Relaxed structures from a DFT study of CH3CHCHCH2 adsorbed on Ir(111)

They can include metastable forms and reference structures, such as a clean host or a free molecule. Learned potentials proposed many of the starting structures, and made any amorphous part.

A slab (C4H7Ir96), relaxed in rev-vdW-DF2 with the first 64 atoms held:
107
Lattice="10.9144 0 0 -5.4572 9.4522 0 0 0 27.5" pbc="T T F"
Ir 1.364 0.788 6
Ir 4.093 0.788 6
Ir 6.822 0.788 6
Ir 9.55 0.788 6
Ir 0 3.151 6
Ir 2.729 3.151 6
Ir 5.457 3.151 6
Ir 8.186 3.151 6
Ir -1.364 5.514 6
Ir 1.364 5.514 6
Ir 4.093 5.514 6
Ir 6.822 5.514 6
Ir -2.729 7.877 6
Ir 0 7.877 6
Ir 2.729 7.877 6
Ir 5.457 7.877 6
Ir 0 0 8.228
Ir 2.729 0 8.228
Ir 5.457 0 8.228
Ir 8.186 0 8.228
Ir -1.364 2.363 8.228
Ir 1.364 2.363 8.228
Ir 4.093 2.363 8.228
Ir 6.822 2.363 8.228
Ir -2.729 4.726 8.228
Ir 0 4.726 8.228
Ir 2.729 4.726 8.228
Ir 5.457 4.726 8.228
Ir -4.093 7.089 8.228
Ir -1.364 7.089 8.228
Ir 1.364 7.089 8.228
Ir 4.093 7.089 8.228
Ir 0 1.575 10.456
Ir 2.729 1.575 10.456
Ir 5.457 1.575 10.456
Ir 8.186 1.575 10.456
Ir -1.364 3.938 10.456
Ir 1.364 3.938 10.456
Ir 4.093 3.938 10.456
Ir 6.822 3.938 10.456
Ir -2.729 6.301 10.456
Ir 0 6.301 10.456
Ir 2.729 6.301 10.456
Ir 5.457 6.301 10.456
Ir -4.093 8.665 10.456
Ir -1.364 8.665 10.456
Ir 1.364 8.665 10.456
Ir 4.093 8.665 10.456
Ir 1.364 0.788 12.684
Ir 4.093 0.788 12.684
Ir 6.822 0.788 12.684
Ir 9.55 0.788 12.684
Ir 0 3.151 12.684
Ir 2.729 3.151 12.684
Ir 5.457 3.151 12.684
Ir 8.186 3.151 12.684
Ir -1.364 5.514 12.684
Ir 1.364 5.514 12.684
Ir 4.093 5.514 12.684
Ir 6.822 5.514 12.684
Ir -2.729 7.877 12.684
Ir 0 7.877 12.684
Ir 2.729 7.877 12.684
Ir 5.457 7.877 12.684
Ir 0.013 0.002 14.895
Ir 2.743 0.004 14.93
Ir 1.394 2.344 14.937
Ir 4.088 2.35 14.911
Ir -1.355 2.363 14.899
Ir 6.813 2.352 14.908
Ir -2.721 4.73 14.892
Ir 0.005 4.723 14.902
Ir 2.732 4.718 14.893
Ir 5.46 4.72 14.896
Ir -4.083 7.092 14.893
Ir -1.36 7.106 14.918
Ir 1.363 7.091 14.895
Ir 4.097 7.087 14.896
Ir -0.012 9.447 14.909
Ir 2.728 9.45 14.898
Ir -0.013 1.565 17.076
Ir 5.504 1.597 17.07
Ir 8.201 1.571 17.08
Ir -1.359 3.937 17.081
Ir 6.839 3.939 17.08
Ir 1.365 3.956 17.074
Ir 4.107 3.96 17.069
Ir -2.728 6.285 17.072
Ir 0.02 6.289 17.079
Ir 2.738 6.301 17.077
Ir 5.467 6.294 17.083
Ir -4.125 8.64 17.067
Ir 1.392 8.654 17.076
Ir 4.099 8.658 17.079
Ir -1.359 8.632 17.171
Ir 2.725 1.594 17.277
C 3.774 0.929 19.282
C -1.496 8.928 19.272
H 4.679 1.536 19.449
C 2.522 1.602 19.445
H 1.673 0.946 19.677
H -2.351 8.363 19.663
H -0.549 8.605 19.721
H 1.561 3.501 19.868
H 3.342 3.567 19.879
C 2.472 2.942 20.136
H 2.464 2.79 21.23

A slab (C4H7Ir96), relaxed in rev-vdW-DF2 with the first 64 atoms held:
107
Lattice="10.9144 0 0 -5.4572 9.4522 0 0 0 27.5" pbc="T T F"
Ir 1.364 0.788 6
Ir 4.093 0.788 6
Ir 6.822 0.788 6
Ir 9.55 0.788 6
Ir 0 3.151 6
Ir 2.729 3.151 6
Ir 5.457 3.151 6
Ir 8.186 3.151 6
Ir -1.364 5.514 6
Ir 1.364 5.514 6
Ir 4.093 5.514 6
Ir 6.822 5.514 6
Ir -2.729 7.877 6
Ir 0 7.877 6
Ir 2.729 7.877 6
Ir 5.457 7.877 6
Ir 0 0 8.228
Ir 2.729 0 8.228
Ir 5.457 0 8.228
Ir 8.186 0 8.228
Ir -1.364 2.363 8.228
Ir 1.364 2.363 8.228
Ir 4.093 2.363 8.228
Ir 6.822 2.363 8.228
Ir -2.729 4.726 8.228
Ir 0 4.726 8.228
Ir 2.729 4.726 8.228
Ir 5.457 4.726 8.228
Ir -4.093 7.089 8.228
Ir -1.364 7.089 8.228
Ir 1.364 7.089 8.228
Ir 4.093 7.089 8.228
Ir 0 1.575 10.456
Ir 2.729 1.575 10.456
Ir 5.457 1.575 10.456
Ir 8.186 1.575 10.456
Ir -1.364 3.938 10.456
Ir 1.364 3.938 10.456
Ir 4.093 3.938 10.456
Ir 6.822 3.938 10.456
Ir -2.729 6.301 10.456
Ir 0 6.301 10.456
Ir 2.729 6.301 10.456
Ir 5.457 6.301 10.456
Ir -4.093 8.665 10.456
Ir -1.364 8.665 10.456
Ir 1.364 8.665 10.456
Ir 4.093 8.665 10.456
Ir 1.364 0.788 12.684
Ir 4.093 0.788 12.684
Ir 6.822 0.788 12.684
Ir 9.55 0.788 12.684
Ir 0 3.151 12.684
Ir 2.729 3.151 12.684
Ir 5.457 3.151 12.684
Ir 8.186 3.151 12.684
Ir -1.364 5.514 12.684
Ir 1.364 5.514 12.684
Ir 4.093 5.514 12.684
Ir 6.822 5.514 12.684
Ir -2.729 7.877 12.684
Ir 0 7.877 12.684
Ir 2.729 7.877 12.684
Ir 5.457 7.877 12.684
Ir 0.002 0.015 14.912
Ir 5.466 0 14.893
Ir 8.198 0.013 14.914
Ir -1.359 2.356 14.932
Ir 1.352 2.356 14.905
Ir 4.096 2.364 14.902
Ir 6.841 2.361 14.909
Ir -2.714 4.71 14.906
Ir -0.006 4.708 14.91
Ir 2.724 4.724 14.897
Ir 5.467 4.727 14.898
Ir -4.087 7.09 14.905
Ir -1.361 7.08 14.897
Ir 1.368 7.09 14.901
Ir 4.098 7.103 14.898
Ir -2.728 9.451 14.894
Ir 2.761 1.566 17.073
Ir 5.446 1.565 17.074
Ir 4.104 3.943 17.075
Ir 1.401 3.958 17.065
Ir 6.8 3.963 17.062
Ir -2.713 6.298 17.083
Ir 0.003 6.303 17.084
Ir 2.744 6.31 17.08
Ir 5.46 6.311 17.081
Ir 1.365 8.65 17.079
Ir -4.073 8.653 17.08
Ir -1.352 8.657 17.078
Ir 4.105 8.656 17.076
Ir 0.059 1.579 17.186
Ir 8.144 1.577 17.158
Ir -1.354 3.926 17.204
C 8.288 2.148 19.206
C -1.363 2.932 19.192
C -0.139 2.082 19.264
H 7.411 2.724 19.53
H 1.315 3.701 19.484
H -0.355 1.091 19.7
H 8.346 1.196 19.759
H -1.345 3.855 19.799
H 1.947 2.085 19.905
C 1.051 2.722 19.944
H 0.814 2.929 21.005

A slab (C4H7Ir96), relaxed in rev-vdW-DF2 with the first 64 atoms held:
107
Lattice="10.9144 0 0 -5.4572 9.4522 0 0 0 27.5" pbc="T T F"
Ir 1.364 0.788 6
Ir 4.093 0.788 6
Ir 6.822 0.788 6
Ir 9.55 0.788 6
Ir 0 3.151 6
Ir 2.729 3.151 6
Ir 5.457 3.151 6
Ir 8.186 3.151 6
Ir -1.364 5.514 6
Ir 1.364 5.514 6
Ir 4.093 5.514 6
Ir 6.822 5.514 6
Ir -2.729 7.877 6
Ir 0 7.877 6
Ir 2.729 7.877 6
Ir 5.457 7.877 6
Ir 0 0 8.228
Ir 2.729 0 8.228
Ir 5.457 0 8.228
Ir 8.186 0 8.228
Ir -1.364 2.363 8.228
Ir 1.364 2.363 8.228
Ir 4.093 2.363 8.228
Ir 6.822 2.363 8.228
Ir -2.729 4.726 8.228
Ir 0 4.726 8.228
Ir 2.729 4.726 8.228
Ir 5.457 4.726 8.228
Ir -4.093 7.089 8.228
Ir -1.364 7.089 8.228
Ir 1.364 7.089 8.228
Ir 4.093 7.089 8.228
Ir 0 1.575 10.456
Ir 2.729 1.575 10.456
Ir 5.457 1.575 10.456
Ir 8.186 1.575 10.456
Ir -1.364 3.938 10.456
Ir 1.364 3.938 10.456
Ir 4.093 3.938 10.456
Ir 6.822 3.938 10.456
Ir -2.729 6.301 10.456
Ir 0 6.301 10.456
Ir 2.729 6.301 10.456
Ir 5.457 6.301 10.456
Ir -4.093 8.665 10.456
Ir -1.364 8.665 10.456
Ir 1.364 8.665 10.456
Ir 4.093 8.665 10.456
Ir 1.364 0.788 12.684
Ir 4.093 0.788 12.684
Ir 6.822 0.788 12.684
Ir 9.55 0.788 12.684
Ir 0 3.151 12.684
Ir 2.729 3.151 12.684
Ir 5.457 3.151 12.684
Ir 8.186 3.151 12.684
Ir -1.364 5.514 12.684
Ir 1.364 5.514 12.684
Ir 4.093 5.514 12.684
Ir 6.822 5.514 12.684
Ir -2.729 7.877 12.684
Ir 0 7.877 12.684
Ir 2.729 7.877 12.684
Ir 5.457 7.877 12.684
Ir -1.354 2.367 14.896
Ir 1.372 2.361 14.905
Ir 4.099 2.355 14.893
Ir 6.83 2.358 14.901
Ir -2.714 4.737 14.911
Ir 0.002 4.741 14.904
Ir 2.73 4.725 14.897
Ir 5.468 4.725 14.894
Ir -4.074 7.084 14.912
Ir -1.363 7.089 14.934
Ir 1.351 7.08 14.905
Ir 4.098 7.083 14.906
Ir -5.44 9.442 14.903
Ir -2.714 9.438 14.913
Ir -0.002 9.434 14.909
Ir 2.731 9.441 14.896
Ir 0.022 1.558 17.082
Ir 2.742 1.584 17.076
Ir 5.475 1.587 17.077
Ir 8.209 1.562 17.078
Ir -1.342 3.891 17.061
Ir 1.381 3.933 17.084
Ir 4.106 3.931 17.079
Ir 6.821 3.915 17.078
Ir 2.742 6.29 17.084
Ir 5.458 6.286 17.078
Ir -4.08 8.657 17.079
Ir 1.415 8.669 17.061
Ir 4.118 8.655 17.083
Ir -2.736 6.253 17.168
Ir 0.008 6.299 17.2
Ir -1.329 8.694 17.171
C -2.127 6.087 19.21
C -0.814 6.781 19.183
C -0.883 8.278 19.232
H 0.123 8.685 19.437
H -2.058 5.036 19.524
H -0.009 6.324 19.788
H -2.926 6.593 19.77
H -2.933 8.694 19.92
H 3.671 0.577 20.128
C -1.888 8.935 20.168
H -1.695 8.609 21.208
